Relaxed structures: Fr2LiAlF6

In Fr2LiAlF6, one Fr atom in 6 was replaced by Cs or Ba. All runs used one cell of 30 atoms, in which the atoms and the lattice relaxed.

Fr2LiAlF6 (P-3m1), relaxed in r2SCAN (our DFT code):
{"group": "P-3m1", "cell": {"a": 6.341, "c": 4.992}, "sites": [["Al", "1b", 0, 0, 0.5], ["F", "6i", 0.1315, 0.263, 0.7203], ["Fr", "2d", "1/3", "2/3", 0.2283], ["Li", "1a", 0, 0, 0]]}

Fr2LiAlF6 (P-3m1), relaxed in SG4 (VASP):
{"group": "P-3m1", "cell": {"a": 6.324, "c": 5.046}, "sites": [["Al", "1b", 0, 0, 0.5], ["F", "6i", 0.1326, 0.2652, 0.7194], ["Fr", "2d", "1/3", "2/3", 0.2303], ["Li", "1a", 0, 0, 0]]}

Fr2LiAlF6 (P-3m1), relaxed in PBE0 (our DFT code):
{"group": "P-3m1", "cell": {"a": 6.406, "c": 5.041}, "sites": [["Al", "1b", 0, 0, 0.5], ["F", "6i", 0.13, 0.26, 0.7187], ["Fr", "2d", "1/3", "2/3", 0.2297], ["Li", "1a", 0, 0, 0]]}

Cs substituting for Fr in Fr2LiAlF6 (P-3m1), 1 in 6, relaxed in r2SCAN (our DFT code):
{"group": "R3", "cell": {"a": 10.927, "c": 14.981}, "sites": [["Al", "9b", 0.0016, 0.6671, 0.4999], ["Cs", "3a", 0, 0, 0.7437], ["F", "9b", 0.0013, 0.7994, 0.5733], ["F", "9b", 0.0021, 0.535, 0.4266], ["F", "9b", 0.1307, 0.7973, 0.0931], ["F", "9b", 0.1316, 0.6675, 0.9067], ["F", "9b", 0.1334, 0.6671, 0.5735], ["F", "9b", 0.134, 0.7987, 0.4264], ["Fr", "3a", 0, 0, 0.0763], ["Fr", "3a", 0, 0, 0.4093], ["Fr", "9b", 0.0001, 0.3339, 0.9241], ["Li", "9b", 0.0005, 0.6677, 0.6666]]}

Cs substituting for Fr in Fr2LiAlF6 (P-3m1), 1 in 6, relaxed in PBEsol (our DFT code):
{"group": "R3", "cell": {"a": 10.846, "c": 15.048}, "sites": [["Al", "9b", 0.0021, 0.6672, 0.4999], ["Cs", "3a", 0, 0, 0.7449], ["F", "9b", 0.0017, 0.8012, 0.5731], ["F", "9b", 0.0027, 0.5336, 0.4267], ["F", "9b", 0.1317, 0.7982, 0.093], ["F", "9b", 0.1331, 0.6678, 0.9066], ["F", "9b", 0.1353, 0.6673, 0.5736], ["F", "9b", 0.1361, 0.8002, 0.4264], ["Fr", "3a", 0, 0, 0.0769], ["Fr", "3a", 0, 0, 0.4099], ["Fr", "9b", 0.0002, 0.334, 0.9235], ["Li", "9b", 0.0006, 0.6682, 0.6666]]}

Cs substituting for Fr in Fr2LiAlF6 (P-3m1), 1 in 6, relaxed in SG4 (VASP):
{"group": "R3", "cell": {"a": 10.916, "c": 15.124}, "sites": [["Al", "9b", 0.0021, 0.6672, 0.1665], ["Cs", "3a", 0, 0, 0.412], ["F", "9b", 0.0018, 0.8005, 0.2394], ["F", "9b", 0.0026, 0.5339, 0.0937], ["F", "9b", 0.131, 0.7975, 0.7599], ["F", "9b", 0.1323, 0.6677, 0.573], ["F", "9b", 0.1348, 0.6674, 0.24], ["F", "9b", 0.1354, 0.7997, 0.0933], ["Fr", "3a", 0, 0, 0.0767], ["Fr", "3a", 0, 0, 0.7435], ["Fr", "9b", 0.0002, 0.3341, 0.5902], ["Li", "9b", 0.0008, 0.6683, 0.3333]]}

Cs substituting for Fr in Fr2LiAlF6 (P-3m1), 1 in 6, relaxed in r2SCAN+D4 (our DFT code):
{"group": "R3", "cell": {"a": 10.896, "c": 14.933}, "sites": [["Al", "9b", 0.0028, 0.6672, 0.4998], ["Cs", "3a", 0, 0, 0.7449], ["F", "9b", 0.0021, 0.7999, 0.5731], ["F", "9b", 0.0032, 0.5346, 0.4266], ["F", "9b", 0.1299, 0.7963, 0.0928], ["F", "9b", 0.1314, 0.6678, 0.9068], ["F", "9b", 0.1349, 0.6676, 0.5738], ["F", "9b", 0.1355, 0.7992, 0.4262], ["Fr", "3a", 0, 0, 0.0766], ["Fr", "3a", 0, 0, 0.4096], ["Fr", "9b", 0.0002, 0.3343, 0.924], ["Li", "9b", 0.001, 0.6687, 0.6666]]}

Ba substituting for Fr in Fr2LiAlF6 (P-3m1), 1 in 6, spin-polarized, relaxed in r2SCAN (our DFT code) (doubtful):
{"group": "R3", "cell": {"a": 11.094, "c": 15.304}, "sites": [["Al", "9b", 0.0128, 0.6946, 0.4963], ["Ba", "3a", 0, 0, 0.4464], ["F", "9b", 0.0102, 0.5652, 0.4232], ["F", "9b", 0.0104, 0.8265, 0.5671], ["F", "9b", 0.0165, 0.5207, 0.0956], ["F", "9b", 0.0223, 0.7889, 0.2303], ["F", "9b", 0.1338, 0.6853, 0.5713], ["F", "9b", 0.1503, 0.7784, 0.0885], ["Fr", "3a", 0, 0, 0.107], ["Fr", "3a", 0, 0, 0.7506], ["Fr", "9b", 0.0167, 0.3361, 0.9305], ["Li", "9b", 0.0082, 0.6677, 0.9959]]}

Ba substituting for Fr in Fr2LiAlF6 (P-3m1), 1 in 6, spin-polarized, relaxed in PBEsol (our DFT code) (doubtful: the result may have an error that comes from the set-up or the analysis):
{"group": "R3", "cell": {"a": 11.027, "c": 15.447}, "sites": [["Al", "9b", 0.0104, 0.6953, 0.8296], ["Ba", "3a", 0, 0, 0.7816], ["F", "9b", 0.007, 0.8291, 0.8995], ["F", "9b", 0.009, 0.566, 0.7565], ["F", "9b", 0.0203, 0.5207, 0.4299], ["F", "9b", 0.0258, 0.7941, 0.5635], ["F", "9b", 0.1317, 0.6858, 0.9047], ["F", "9b", 0.1552, 0.7799, 0.4212], ["Fr", "3a", 0, 0, 0.086], ["Fr", "3a", 0, 0, 0.4384], ["Fr", "9b", 0.0016, 0.3494, 0.9305], ["Li", "9b", 0.0093, 0.667, 0.3292]]}

Ba substituting for Fr in Fr2LiAlF6 (P-3m1), 1 in 6, spin-polarized, relaxed in r2SCAN+D4 (our DFT code) (doubtful: the result may have an error that comes from the set-up or the analysis):
{"group": "R3", "cell": {"a": 11.03, "c": 15.227}, "sites": [["Al", "9b", 0.0124, 0.6928, 0.83], ["Ba", "3a", 0, 0, 0.7796], ["F", "9b", 0.0099, 0.5629, 0.7563], ["F", "9b", 0.0102, 0.825, 0.9015], ["F", "9b", 0.0165, 0.5218, 0.4281], ["F", "9b", 0.0196, 0.7888, 0.5645], ["F", "9b", 0.1355, 0.685, 0.9046], ["F", "9b", 0.15, 0.7805, 0.4227], ["Fr", "3a", 0, 0, 0.0829], ["Fr", "3a", 0, 0, 0.4372], ["Fr", "9b", 0.0169, 0.3372, 0.2629], ["Li", "9b", 0.0004, 0.6732, 0.663]]}
